Relaxed structures: P3112 V6C5(0001) on Fm-3m CsH(110)

5 cells of V6C5(0001) on 4 of CsH(110), with [1-100] along [1-10]; the film is strained by +1.6% and −0.4% in the plane and −0.2% along its normal. The learned potential PET-MAD placed the film on the substrate, for up to three pairs of terminations. DFT then relaxed up to 6 Å on each side of the interface, with the rest of the substrate held and the rest of the film rigid, and the same atoms of each slab alone.

The interface (75 C, 36 Cs, 36 H and 90 V atoms), relaxed in r2SCAN+rVV10:
237
Lattice="-8.9303 0 0 -4.4652 -12.6294 0 0 0 46.08" pbc="T T F"
Cs -8.933 -6.316 6.564
Cs -4.468 -6.316 6.564
Cs -4.468 -0.001 6.564
Cs -0.002 -0.001 6.564
H -8.931 -9.475 6.754
H -4.465 -9.475 6.754
H -8.931 -3.16 6.754
H -4.465 -3.16 6.754
H -6.703 -6.314 8.661
H -2.238 -6.314 8.661
H -6.703 0 8.661
H -2.238 0 8.661
Cs -11.155 -9.465 8.794
Cs -6.69 -9.465 8.794
Cs -6.69 -3.15 8.794
Cs -2.225 -3.15 8.794
H -8.93 -9.472 11.032
H -4.465 -9.472 11.032
Cs -8.93 -6.315 11.032
Cs -4.465 -6.315 11.032
H -8.93 -3.157 11.032
H -4.465 -3.157 11.032
Cs -4.465 0 11.032
Cs 0 0 11.032
Cs -11.163 -9.472 13.265
Cs -6.698 -9.472 13.265
H -6.698 -6.315 13.265
H -2.233 -6.315 13.265
Cs -6.698 -3.157 13.265
Cs -2.233 -3.157 13.265
H -6.698 0 13.265
H -2.233 0 13.265
H -8.93 -9.472 15.498
H -4.465 -9.472 15.498
Cs -8.93 -6.315 15.498
Cs -4.465 -6.315 15.498
H -8.93 -3.157 15.498
H -4.465 -3.157 15.498
Cs -4.465 0 15.498
Cs 0 0 15.498
Cs -11.163 -9.472 17.73
Cs -6.698 -9.472 17.73
H -6.698 -6.315 17.73
H -2.233 -6.315 17.73
Cs -6.698 -3.157 17.73
Cs -2.233 -3.157 17.73
H -6.698 0 17.73
H -2.233 0 17.73
Cs -9.052 -6.316 19.789
Cs -4.415 -6.329 19.762
Cs -8.886 -0.003 19.754
Cs -4.524 -0.004 19.765
H -4.44 -9.475 20.114
H -9.014 -9.473 20.238
H -4.449 -3.176 20.186
H -8.984 -3.152 20.303
H -6.757 -6.336 21.538
H -6.715 -12.46 21.581
H -6.715 -0.085 21.835
H -2.307 -6.357 21.918
Cs -6.699 -9.481 22.185
Cs -6.681 -3.118 22.446
Cs -2.304 -3.359 22.661
Cs -11.267 -9.454 22.941
Cs -0.201 -0.153 23.546
Cs -8.812 -12.499 23.581
Cs -8.797 -6.465 23.622
Cs -4.784 -6.4 23.601
C -11.348 -11.783 25.603
C -6.875 -9.177 25.551
C -2.396 -6.756 25.598
C -6.854 -4.239 25.567
C -2.419 -1.647 25.564
H -9.818 -9.21 25.763
H -3.915 -9.205 25.766
H -9.844 -4.197 25.766
H -5.375 -1.64 25.797
V -9.986 -12.568 26.736
V -12.716 -12.538 26.744
V -8.256 -9.956 26.66
V -5.48 -9.96 26.667
V -9.957 -7.537 26.748
V -3.763 -7.531 26.736
V -5.511 -4.957 26.716
V -8.265 -4.907 26.702
V -1.063 -2.461 26.683
V -3.821 -2.402 26.689
V -11.332 -10.181 26.799
V -6.867 -7.623 26.841
V -2.381 -5.157 26.787
V -6.846 -2.578 26.806
V -2.398 -0.074 26.824
C -9.847 -10.904 27.837
C -6.874 -10.925 27.805
C -3.894 -10.907 27.832
C -8.346 -8.377 27.842
C -5.395 -8.377 27.847
C -9.851 -5.857 27.843
C -6.876 -5.871 27.849
C -3.887 -5.852 27.824
C -2.416 -3.358 27.817
C -8.354 -3.313 27.822
C -5.389 -3.333 27.832
C -3.882 -0.799 27.837
C -0.927 -0.807 27.829
C -11.336 -8.413 27.868
C -6.884 -0.827 27.859
V -11.33 -11.876 29.026
V -8.479 -11.69 28.963
V -5.268 -11.695 28.95
V -6.872 -9.38 29.001
V -9.731 -9.181 28.981
V -4.015 -9.174 29
V -11.333 -6.83 29.023
V -8.48 -6.64 28.982
V -5.252 -6.638 28.965
V -6.872 -4.306 29.017
V -9.73 -4.119 28.965
V -4.005 -4.121 28.966
V -2.402 -1.797 29.007
V -8.485 -1.591 28.979
V -5.266 -1.597 28.982
C -12.83 -12.604 30.218
C -9.853 -12.595 30.22
C -8.356 -10.084 30.218
C -5.397 -10.072 30.217
C -3.895 -7.551 30.221
C -9.855 -7.541 30.222
C -8.36 -5.024 30.218
C -5.389 -5.016 30.217
C -3.891 -2.502 30.216
C -0.93 -2.491 30.217
V -4.031 -10.989 31.419
V -6.859 -10.769 31.428
V -8.496 -8.463 31.419
V -11.324 -8.243 31.428
V -4.031 -5.938 31.419
V -6.859 -5.717 31.428
V -8.496 -3.412 31.419
V -2.394 -3.191 31.428
V -4.031 -0.886 31.419
V -6.859 -0.665 31.428
V -9.728 -10.969 31.517
V -5.263 -8.443 31.517
V -9.728 -5.917 31.517
V -5.263 -3.391 31.517
V -0.798 -0.865 31.517
C -8.359 -11.755 32.597
C -5.387 -11.771 32.605
C -11.326 -11.734 32.588
C -9.852 -9.245 32.605
C -6.861 -9.208 32.588
C -3.894 -9.229 32.597
C -8.359 -6.703 32.597
C -5.387 -6.719 32.605
C -2.396 -6.682 32.588
C -9.852 -4.193 32.605
C -6.861 -4.156 32.588
C -3.894 -4.177 32.597
C -8.359 -1.651 32.597
C -5.387 -1.667 32.605
C -2.396 -1.63 32.588
V -6.982 -12.529 33.676
V -11.447 -10.003 33.676
V -6.982 -7.477 33.676
V -2.516 -4.951 33.676
V -6.982 -2.425 33.676
V -12.686 -12.515 33.758
V -5.389 -10.214 33.781
V -8.221 -9.989 33.758
V -9.855 -7.688 33.781
V -3.756 -7.463 33.758
V -5.389 -5.162 33.781
V -8.221 -4.937 33.758
V -9.855 -2.636 33.781
V -3.756 -2.411 33.758
V -5.389 -0.11 33.781
C -6.856 -10.912 34.975
C -3.886 -10.912 34.972
C -11.321 -8.386 34.975
C -8.351 -8.386 34.972
C -6.856 -5.86 34.975
C -3.886 -5.86 34.972
C -8.351 -3.334 34.972
C -2.391 -3.334 34.975
C -6.856 -0.808 34.975
C -3.886 -0.808 34.972
V -8.241 -11.804 36.125
V -3.776 -9.278 36.125
V -8.241 -6.752 36.125
V -3.776 -4.226 36.125
V -8.241 -1.7 36.125
V -11.441 -11.789 36.213
V -5.39 -11.627 36.21
V -6.976 -9.263 36.213
V -9.855 -9.101 36.21
V -2.511 -6.737 36.213
V -5.39 -6.576 36.21
V -6.976 -4.211 36.213
V -9.855 -4.05 36.21
V -2.511 -1.685 36.213
V -5.39 -1.524 36.21
C -12.83 -12.576 37.35
C -8.365 -10.051 37.35
C -3.9 -7.525 37.35
C -8.365 -4.999 37.35
C -3.9 -2.473 37.35
C -9.858 -12.578 37.359
C -6.87 -12.584 37.377
C -11.335 -10.058 37.377
C -5.393 -10.053 37.359
C -9.859 -7.527 37.359
C -6.87 -7.532 37.377
C -5.393 -5.001 37.359
C -2.405 -5.006 37.377
C -6.87 -2.48 37.377
C -0.928 -2.475 37.359
V -9.742 -10.942 38.356
V -5.277 -8.416 38.356
V -9.742 -5.891 38.356
V -5.277 -3.365 38.356
V -0.812 -0.839 38.356
V -7.019 -10.961 38.464
V -3.913 -10.752 38.457
V -11.484 -8.435 38.464
V -8.378 -8.226 38.457
V -7.019 -5.91 38.464
V -3.913 -5.7 38.457
V -2.553 -3.384 38.464
V -8.378 -3.174 38.457
V -7.019 -0.858 38.464
V -3.913 -0.648 38.457
C -8.392 -11.716 39.556
C -3.926 -9.19 39.556
C -8.392 -6.664 39.556
C -3.926 -4.138 39.556
C -8.392 -1.613 39.556

The strained slab of P3112 V6C5(0001) alone (75 C and 90 V atoms), relaxed in r2SCAN+rVV10:
165
Lattice="-8.9303 0 0 -4.4652 -12.6294 0 0 0 28" pbc="T T F"
C -11.358 -11.772 7.043
C -6.893 -9.246 7.043
C -2.428 -6.72 7.043
C -6.893 -4.194 7.043
C -2.428 -1.668 7.043
V -12.728 -12.54 8.106
V -9.983 -12.531 8.107
V -8.263 -10.014 8.106
V -5.518 -10.005 8.107
V -9.983 -7.479 8.107
V -3.798 -7.488 8.106
V -8.263 -4.962 8.106
V -5.518 -4.954 8.107
V -3.798 -2.436 8.106
V -1.053 -2.428 8.107
V -11.363 -10.181 8.214
V -6.898 -7.655 8.214
V -2.433 -5.129 8.214
V -6.898 -2.603 8.214
V -2.433 -0.078 8.214
C -9.885 -10.915 9.227
C -6.893 -10.917 9.231
C -3.907 -10.918 9.22
C -11.358 -8.391 9.231
C -8.372 -8.392 9.22
C -5.42 -8.389 9.227
C -9.885 -5.864 9.227
C -6.893 -5.865 9.231
C -3.907 -5.867 9.22
C -8.372 -3.341 9.22
C -5.42 -3.338 9.227
C -2.428 -3.339 9.231
C -6.893 -0.814 9.231
C -3.907 -0.815 9.22
C -0.955 -0.812 9.227
V -11.358 -11.888 10.447
V -8.501 -11.704 10.398
V -5.288 -11.705 10.383
V -6.893 -9.362 10.447
V -9.753 -9.179 10.383
V -4.035 -9.178 10.398
V -2.428 -6.836 10.447
V -8.501 -6.652 10.398
V -5.288 -6.653 10.383
V -6.893 -4.31 10.447
V -9.753 -4.127 10.383
V -4.035 -4.127 10.398
V -2.428 -1.784 10.447
V -8.501 -1.601 10.398
V -5.288 -1.601 10.383
C -12.85 -12.613 11.626
C -9.881 -12.602 11.626
C -8.385 -10.087 11.626
C -5.416 -10.076 11.626
C -9.881 -7.55 11.626
C -3.92 -7.561 11.626
C -8.385 -5.035 11.626
C -5.416 -5.024 11.626
C -3.92 -2.51 11.626
C -0.951 -2.498 11.626
V -4.055 -10.997 12.824
V -6.883 -10.776 12.833
V -8.52 -8.471 12.824
V -11.348 -8.25 12.833
V -4.055 -5.945 12.824
V -6.883 -5.725 12.833
V -8.52 -3.419 12.824
V -2.417 -3.199 12.833
V -4.055 -0.894 12.824
V -6.883 -0.673 12.833
V -9.752 -10.976 12.922
V -5.287 -8.45 12.922
V -9.752 -5.925 12.922
V -5.287 -3.399 12.922
V -0.822 -0.873 12.922
C -8.383 -11.762 14.002
C -5.411 -11.778 14.01
C -11.35 -11.741 13.993
C -9.876 -9.252 14.01
C -6.885 -9.216 13.993
C -3.917 -9.237 14.002
C -8.383 -6.711 14.002
C -5.411 -6.726 14.01
C -2.42 -6.69 13.993
C -9.876 -4.201 14.01
C -6.885 -4.164 13.993
C -3.917 -4.185 14.002
C -8.383 -1.659 14.002
C -5.411 -1.675 14.01
C -2.42 -1.638 13.993
V -7.005 -12.537 15.081
V -11.471 -10.011 15.081
V -7.006 -7.485 15.081
V -2.54 -4.959 15.081
V -7.006 -2.433 15.081
V -12.71 -12.523 15.163
V -5.413 -10.222 15.186
V -8.245 -9.997 15.163
V -9.879 -7.696 15.186
V -3.78 -7.471 15.163
V -5.413 -5.17 15.186
V -8.245 -4.945 15.163
V -0.948 -2.644 15.186
V -3.78 -2.419 15.163
V -5.413 -0.118 15.186
C -6.88 -10.919 16.38
C -3.91 -10.92 16.377
C -11.345 -8.394 16.38
C -8.375 -8.394 16.377
C -6.88 -5.868 16.38
C -3.91 -5.868 16.377
C -8.375 -3.342 16.377
C -2.415 -3.342 16.38
C -6.88 -0.816 16.38
C -3.91 -0.816 16.377
V -8.265 -11.811 17.53
V -3.8 -9.285 17.53
V -8.265 -6.76 17.53
V -3.8 -4.234 17.53
V -8.265 -1.708 17.53
V -11.465 -11.796 17.617
V -5.414 -11.635 17.615
V -7 -9.271 17.617
V -9.879 -9.109 17.615
V -2.535 -6.745 17.617
V -5.414 -6.583 17.615
V -7 -4.219 17.617
V -9.879 -4.058 17.615
V -2.535 -1.693 17.617
V -5.414 -1.532 17.615
C -12.854 -12.584 18.754
C -9.882 -12.586 18.764
C -6.894 -12.591 18.782
C -11.359 -10.065 18.782
C -8.389 -10.058 18.754
C -5.417 -10.06 18.764
C -9.882 -7.534 18.764
C -6.894 -7.54 18.782
C -3.924 -7.532 18.754
C -8.389 -5.007 18.754
C -5.417 -5.008 18.764
C -2.429 -5.014 18.782
C -6.894 -2.488 18.782
C -3.924 -2.481 18.754
C -0.952 -2.483 18.764
V -9.766 -10.95 19.761
V -5.301 -8.424 19.761
V -9.766 -5.898 19.761
V -5.301 -3.372 19.761
V -0.836 -0.847 19.761
V -7.043 -10.969 19.869
V -3.937 -10.759 19.862
V -11.508 -8.443 19.869
V -8.402 -8.233 19.862
V -7.043 -5.917 19.869
V -3.937 -5.708 19.862
V -2.577 -3.391 19.869
V -8.402 -3.182 19.862
V -7.043 -0.865 19.869
V -3.937 -0.656 19.862
C -8.415 -11.724 20.961
C -3.95 -9.198 20.961
C -8.415 -6.672 20.961
C -3.95 -4.146 20.961
C -8.415 -1.62 20.961
